Relaxed crystal structures

Zr3CO4 (P42/mmc), relaxed in r2SCAN+rVV10:
{"group": "P4_2/mmc", "cell": {"a": 3.569, "c": 16.323}, "sites": [["Zr", "2e", 0, 0, 0.25], ["Zr", "4h", 0.5, 0.5, 0.0938], ["C", "2c", 0, 0.5, 0], ["O", "4i", 0, 0.5, 0.1869], ["O", "4i", 0, 0.5, 0.3469]]}

Zr3CO4 (R-3m), relaxed in r2SCAN+rVV10:
{"group": "R-3m", "cell": {"a": 3.472, "c": 26.579}, "sites": [["C", "3a", 0, 0, 0], ["Zr", "3b", 0, 0, 0.5], ["Zr", "6c", 0, 0, 0.2816], ["O", "6c", 0, 0, 0.4143], ["O", "6c", 0, 0, 0.1965]]}

Zr3CO4 (Cmcm), relaxed in r2SCAN+rVV10:
{"group": "Cmcm", "cell": {"a": 4.025, "b": 10.521, "c": 10.862}, "sites": [["Zr", "4c", 0, 0.184, 0.25], ["Zr", "8f", 0, 0.1407, 0.5734], ["C", "4c", 0, 0.7658, 0.25], ["O", "8f", 0, 0.0473, 0.1132], ["O", "8f", 0, 0.3026, 0.0633]]}

Zr3CO4 (P-3m1), relaxed in r2SCAN+rVV10:
{"group": "P-3m1", "cell": {"a": 3.489, "c": 78.644}, "sites": [["C", "1a", 0, 0, 0], ["C", "2d", "1/3", "2/3", 0.0337], ["C", "2d", "1/3", "2/3", 0.9327], ["C", "2c", 0, 0, 0.101], ["C", "2d", "1/3", "2/3", 0.1347], ["Zr", "2d", "1/3", "2/3", 0.9832], ["Zr", "2c", 0, 0, 0.0504], ["Zr", "2d", "1/3", "2/3", 0.084], ["Zr", "2d", "1/3", "2/3", 0.8822], ["Zr", "2c", 0, 0, 0.1522], ["Zr", "2c", 0, 0, 0.2682], ["Zr", "2c", 0, 0, 0.3841], ["Zr", "1b", 0, 0, 0.5], ["Zr", "2d", "1/3", "2/3", 0.2295], ["Zr", "2d", "1/3", "2/3", 0.3454], ["Zr", "2d", "1/3", "2/3", 0.4614], ["Zr", "2d", "1/3", "2/3", 0.5773], ["Zr", "2d", "1/3", "2/3", 0.6932], ["Zr", "2d", "1/3", "2/3", 0.8091], ["O", "2c", 0, 0, 0.1809], ["O", "2c", 0, 0, 0.2395], ["O", "2c", 0, 0, 0.2968], ["O", "2c", 0, 0, 0.3554], ["O", "2c", 0, 0, 0.4128], ["O", "2c", 0, 0, 0.4713], ["O", "2d", "1/3", "2/3", 0.2009], ["O", "2d", "1/3", "2/3", 0.2582], ["O", "2d", "1/3", "2/3", 0.3168], ["O", "2d", "1/3", "2/3", 0.3741], ["O", "2d", "1/3", "2/3", 0.4327], ["O", "2d", "1/3", "2/3", 0.49], ["O", "2d", "1/3", "2/3", 0.5486], ["O", "2d", "1/3", "2/3", 0.6059], ["O", "2d", "1/3", "2/3", 0.6645], ["O", "2d", "1/3", "2/3", 0.7219], ["O", "2d", "1/3", "2/3", 0.7804], ["O", "2d", "1/3", "2/3", 0.8379]]}

Zr3CO4 (P21/m), relaxed in r2SCAN+rVV10:
{"group": "P2_1/m", "cell": {"a": 5.827, "b": 3.42, "c": 48.301, "beta": 94.9}, "sites": [["Zr", "2e", 0.2356, 0.25, -0.0074], ["Zr", "2e", 0.5747, 0.25, 0.0652], ["Zr", "2e", 0.914, 0.25, 0.1378], ["Zr", "2e", 0.2547, 0.25, 0.2105], ["Zr", "2e", 0.6021, 0.25, 0.2833], ["Zr", "2e", -0.0281, 0.25, 0.3577], ["Zr", "2e", 0.6899, 0.25, 0.4167], ["Zr", "2e", 0.3955, 0.25, 0.4723], ["Zr", "2e", 0.1015, 0.25, 0.5281], ["Zr", "2e", 0.8092, 0.25, 0.5845], ["Zr", "2e", 0.5094, 0.25, 0.6393], ["Zr", "2e", 0.8781, 0.25, 0.7041], ["Zr", "2e", 0.2187, 0.25, 0.7754], ["Zr", "2e", 0.5578, 0.25, 0.8476], ["Zr", "2e", 0.8967, 0.25, 0.92], ["C", "2e", 0.3311, 0.25, 0.3892], ["C", "2e", 0.0404, 0.25, 0.4444], ["C", "2e", 0.7483, 0.25, 0.5004], ["C", "2e", 0.4537, 0.25, 0.5563], ["C", "2e", 0.1572, 0.25, 0.613], ["O", "2e", 0.5085, 0.25, 0.6968], ["O", "2e", 0.8507, 0.25, 0.7705], ["O", "2e", 0.1898, 0.25, 0.843], ["O", "2e", 0.5288, 0.25, 0.9156], ["O", "2e", 0.8678, 0.25, 0.9881], ["O", "2e", 0.2068, 0.25, 0.0607], ["O", "2e", 0.546, 0.25, 0.1332], ["O", "2e", 0.8867, 0.25, 0.2054], ["O", "2e", 0.2379, 0.25, 0.2767], ["O", "2e", 0.6183, 0.25, 0.3443], ["O", "2e", 0.8453, 0.25, 0.6597], ["O", "2e", 0.1831, 0.25, 0.7318], ["O", "2e", 0.5209, 0.25, 0.804], ["O", "2e", 0.8602, 0.25, 0.8765], ["O", "2e", 0.1992, 0.25, 0.9491], ["O", "2e", 0.5383, 0.25, 0.0217], ["O", "2e", 0.8774, 0.25, 0.0943], ["O", "2e", 0.2173, 0.25, 0.1668], ["O", "2e", 0.5606, 0.25, 0.2393], ["O", "2e", 0.9191, 0.25, 0.3103]]}

Zr3CO4 (P21/m), relaxed in r2SCAN+rVV10:
{"group": "P2_1/m", "cell": {"a": 5.553, "b": 3.447, "c": 50.812, "beta": 93.39}, "sites": [["Zr", "2e", 0.2504, 0.25, 0.0001], ["Zr", "2e", 0.9465, 0.25, 0.0534], ["Zr", "2e", 0.4488, 0.75, 0.0539], ["Zr", "2e", 0.6394, 0.25, 0.1096], ["Zr", "2e", 0.1386, 0.75, 0.1064], ["Zr", "2e", 0.248, 0.25, 0.1601], ["Zr", "2e", 0.7762, 0.75, 0.1831], ["Zr", "2e", 0.4654, 0.25, 0.2325], ["Zr", "2e", -0.0028, 0.75, 0.256], ["Zr", "2e", 0.6861, 0.25, 0.3054], ["Zr", "2e", 0.2183, 0.75, 0.3292], ["Zr", "2e", 0.9054, 0.25, 0.3784], ["Zr", "2e", 0.4377, 0.75, 0.4023], ["Zr", "2e", 0.1244, 0.25, 0.4515], ["Zr", "2e", 0.6567, 0.75, 0.4754], ["C", "2e", 0.0992, 0.75, 0.0269], ["C", "2e", 0.5994, 0.25, 0.0269], ["C", "2e", 0.7958, 0.75, 0.0807], ["C", "2e", 0.3021, 0.25, 0.0805], ["C", "2e", 0.494, 0.75, 0.1367], ["O", "2e", 1.0032, 0.25, 0.1241], ["O", "2e", -0.0282, 0.25, 0.1902], ["O", "2e", 0.0561, 0.75, 0.1584], ["O", "2e", 0.5095, 0.25, 0.1902], ["O", "2e", 0.2, 0.25, 0.2615], ["O", "2e", 0.2633, 0.75, 0.2269], ["O", "2e", 0.7265, 0.25, 0.2637], ["O", "2e", 0.7325, 0.75, 0.2249], ["O", "2e", 0.4206, 0.25, 0.3346], ["O", "2e", 0.4838, 0.75, 0.3], ["O", "2e", 0.9468, 0.25, 0.3367], ["O", "2e", 0.9576, 0.75, 0.2978], ["O", "2e", 0.6399, 0.25, 0.4077], ["O", "2e", 0.7032, 0.75, 0.373], ["O", "2e", 0.1659, 0.25, 0.4098], ["O", "2e", 0.1771, 0.75, 0.3709], ["O", "2e", 0.8589, 0.25, 0.4808], ["O", "2e", 0.9222, 0.75, 0.4461], ["O", "2e", 0.3849, 0.25, 0.4829], ["O", "2e", 0.3962, 0.75, 0.444]]}

Zr3CO4 (C2/m), relaxed in r2SCAN+rVV10:
{"group": "C2/m", "cell": {"a": 37.855, "b": 3.422, "c": 5.876, "beta": 91.38}, "sites": [["Zr", "2a", 0, 0, 0], ["Zr", "2d", 0, 0.5, 0.5], ["Zr", "4i", 0.0708, 0, 0.3503], ["Zr", "4i", 0.1525, 0, 0.0386], ["Zr", "4i", 0.2422, 0, 0.756], ["Zr", "4i", 0.3333, 0, 0.4693], ["Zr", "4i", 0.426, 0, 0.163], ["C", "4i", 0.0364, 0, 0.6759], ["C", "4i", 0.4654, 0, 0.8302], ["O", "4i", 0.0959, 0, 0.0305], ["O", "4i", 0.1419, 0, 0.3993], ["O", "4i", 0.1866, 0, 0.7552], ["O", "4i", 0.2344, 0, 0.118], ["O", "4i", 0.2773, 0, 0.4742], ["O", "4i", 0.3239, 0, 0.8257], ["O", "4i", 0.3661, 0, 0.1736], ["O", "4i", 0.4087, 0, 0.5012]]}

Zr3CO4 (R-3m), relaxed in r2SCAN+rVV10:
{"group": "R-3m", "cell": {"a": 3.48, "c": 52.89}, "sites": [["Zr", "3a", 0, 0, 0], ["Zr", "3b", 0, 0, 0.5], ["Zr", "6c", 0, 0, 0.718], ["Zr", "6c", 0, 0, 0.109], ["C", "6c", 0, 0, 0.3585], ["O", "6c", 0, 0, 0.7608], ["O", "6c", 0, 0, 0.1518], ["O", "6c", 0, 0, 0.066], ["O", "6c", 0, 0, 0.4573]]}

Zr3CO4 (Pnma), relaxed in r2SCAN+rVV10:
{"group": "Pnma", "cell": {"a": 9.618, "b": 6.321, "c": 5.849}, "sites": [["Zr", "8d", 0.1706, 0.9981, -0.0058], ["Zr", "4c", 0.0026, 0.25, 0.571], ["O", "8d", 0.3861, 0.0273, 0.1299], ["O", "4c", 0.1909, 0.25, 0.3158], ["C", "4c", 0.5012, 0.25, 0.5428], ["O", "4c", 0.2858, 0.25, 0.7902]]}

Zr3CO4 (P21/m), relaxed in r2SCAN+rVV10:
{"group": "P2_1/m", "cell": {"a": 5.849, "b": 3.422, "c": 28.701, "beta": 92.16}, "sites": [["Zr", "2e", 0.052, 0.25, 0.1094], ["Zr", "2e", 0.0915, 0.25, 0.5482], ["Zr", "2e", 0.1137, 0.25, 0.7483], ["Zr", "2e", 0.3717, 0.25, 0.2312], ["Zr", "2e", 0.4059, 0.25, 0.4541], ["Zr", "2e", 0.4272, 0.25, 0.8676], ["Zr", "2e", 0.7116, 0.25, 0.3553], ["Zr", "2e", 0.7391, 0.25, 0.9881], ["Zr", "2e", 0.7703, 0.25, 0.6401], ["C", "2e", 0.0591, 0.25, 0.4082], ["C", "2e", 0.4274, 0.25, 0.5961], ["C", "2e", 0.7445, 0.25, 0.5008], ["O", "2e", 0.0104, 0.25, 0.22], ["O", "2e", 0.0309, 0.25, 0.0363], ["O", "2e", 0.0614, 0.25, 0.859], ["O", "2e", 0.0971, 0.25, 0.6741], ["O", "2e", 0.3466, 0.25, 0.1574], ["O", "2e", 0.3639, 0.25, 0.3329], ["O", "2e", 0.3732, 0.25, 0.98], ["O", "2e", 0.4081, 0.25, 0.7944], ["O", "2e", 0.6777, 0.25, 0.276], ["O", "2e", 0.6862, 0.25, 0.1006], ["O", "2e", 0.7185, 0.25, 0.9151], ["O", "2e", 0.7471, 0.25, 0.7357]]}
